Relaxed structures: LaTiNi2Ge2

Biaxial strain was applied to LaTiNi2Ge2 in the (0001) plane. Positive strain is tensile. Indices refer to the conventional cell of the ordered crystal (P-3m1). The atoms and the rest of the lattice relaxed, so that the only stress is the imposed one.

LaTiNi2Ge2 (P-3m1), relaxed in PBEsol (GPAW):
{"group": "P-3m1", "cell": {"a": 4.092, "c": 6.996}, "sites": [["Ge", "2d", "1/3", "2/3", 0.7066], ["La", "1a", 0, 0, 0], ["Ni", "2d", "1/3", "2/3", 0.3439], ["Ti", "1b", 0, 0, 0.5]]}

LaTiNi2Ge2 (P-3m1), +1% biaxial strain in the (0001) plane, relaxed in r2SCAN (VASP):
{"group": "P-3m1", "cell": {"a": 4.15, "c": 7.054}, "sites": [["Ge", "2d", "1/3", "2/3", 0.7048], ["La", "1a", 0, 0, 0], ["Ni", "2d", "1/3", "2/3", 0.3459], ["Ti", "1b", 0, 0, 0.5]]}

LaTiNi2Ge2 (P-3m1), +1% biaxial strain in the (0001) plane, relaxed in PBEsol (GPAW):
{"group": "P-3m1", "cell": {"a": 4.133, "c": 6.939}, "sites": [["Ge", "2d", "1/3", "2/3", 0.7058], ["La", "1a", 0, 0, 0], ["Ni", "2d", "1/3", "2/3", 0.3425], ["Ti", "1b", 0, 0, 0.5]]}

LaTiNi2Ge2 (P-3m1), +2% biaxial strain in the (0001) plane, relaxed in r2SCAN (VASP):
{"group": "P-3m1", "cell": {"a": 4.191, "c": 7.004}, "sites": [["Ge", "2d", "1/3", "2/3", 0.7046], ["La", "1a", 0, 0, 0], ["Ni", "2d", "1/3", "2/3", 0.3454], ["Ti", "1b", 0, 0, 0.5]]}

LaTiNi2Ge2 (P-3m1), +2% biaxial strain in the (0001) plane, relaxed in PBEsol (GPAW):
{"group": "P-3m1", "cell": {"a": 4.174, "c": 6.886}, "sites": [["Ge", "2d", "1/3", "2/3", 0.7054], ["La", "1a", 0, 0, 0], ["Ni", "2d", "1/3", "2/3", 0.3415], ["Ti", "1b", 0, 0, 0.5]]}

LaTiNi2Ge2 (P-3m1), +3% biaxial strain in the (0001) plane, relaxed in r2SCAN (VASP):
{"group": "P-3m1", "cell": {"a": 4.232, "c": 6.957}, "sites": [["Ge", "2d", "1/3", "2/3", 0.7043], ["La", "1a", 0, 0, 0], ["Ni", "2d", "1/3", "2/3", 0.3448], ["Ti", "1b", 0, 0, 0.5]]}

LaTiNi2Ge2 (P-3m1), +3% biaxial strain in the (0001) plane, relaxed in PBEsol (GPAW):
{"group": "P-3m1", "cell": {"a": 4.215, "c": 6.835}, "sites": [["Ge", "2d", "1/3", "2/3", 0.7052], ["La", "1a", 0, 0, 0], ["Ni", "2d", "1/3", "2/3", 0.3408], ["Ti", "1b", 0, 0, 0.5]]}

LaTiNi2Ge2 (P-3m1), +3% biaxial strain in the (0001) plane, other dimensions held, relaxed in r2SCAN (VASP):
{"group": "P-3m1", "cell": {"a": 4.232, "c": 7.106}, "sites": [["Ge", "2d", "1/3", "2/3", 0.7033], ["La", "1a", 0, 0, 0], ["Ni", "2d", "1/3", "2/3", 0.3482], ["Ti", "1b", 0, 0, 0.5]]}

LaTiNi2Ge2 (P-3m1), +3% biaxial strain in the (0001) plane, other dimensions held, relaxed in PBEsol (GPAW):
{"group": "P-3m1", "cell": {"a": 4.215, "c": 6.996}, "sites": [["Ge", "2d", "1/3", "2/3", 0.7039], ["La", "1a", 0, 0, 0], ["Ni", "2d", "1/3", "2/3", 0.3445], ["Ti", "1b", 0, 0, 0.5]]}
